Relaxed surfaces of Zn3S4Tl2 (P-4m2)

Miller indices refer to the conventional cell with roughly a = 3.9 Å, c = 13.3 Å. A slab's termination, or an adsorbate's site, needn't be the most stable one. Unless it was free, the lattice is the bulk crystal's, which may come from another functional.

A (001) slab (4 S, 2 Tl and 3 Zn atoms), relaxed in r2SCAN+rVV10:
9
Lattice="3.7634 0 0 0 3.7634 0 0 0 25.6575" pbc="T T F"
Tl 1.882 0 7.191
S 0 1.882 8.688
Zn 1.882 1.882 10.119
S 1.882 0 11.473
Zn 0 0 12.829
S 0 1.882 14.184
Zn 1.882 1.882 15.539
S 1.882 0 16.97
Tl 0 1.882 18.466

A (001) slab (8 S, 4 Tl and 6 Zn atoms), relaxed in r2SCAN+rVV10 with the first 10 atoms held:
18
Lattice="3.7634 0 0 0 3.7634 0 0 0 39.6751" pbc="T T F"
Zn 0 0 12.829
S 0 1.882 14.184
Zn 1.882 1.882 15.539
S 1.882 0 16.969
Tl 0 1.882 18.457
Tl 1.882 0 21.218
S 0 1.882 22.706
Zn 1.882 1.882 24.136
S 1.882 0 25.491
Zn 0 0 26.846
Tl 1.882 0 7.191
S 0 1.882 8.688
Zn 1.882 1.882 10.119
S 1.882 0 11.473
S 0 1.882 28.202
Zn 1.882 1.882 29.556
S 1.882 0 30.988
Tl 0 1.882 32.484
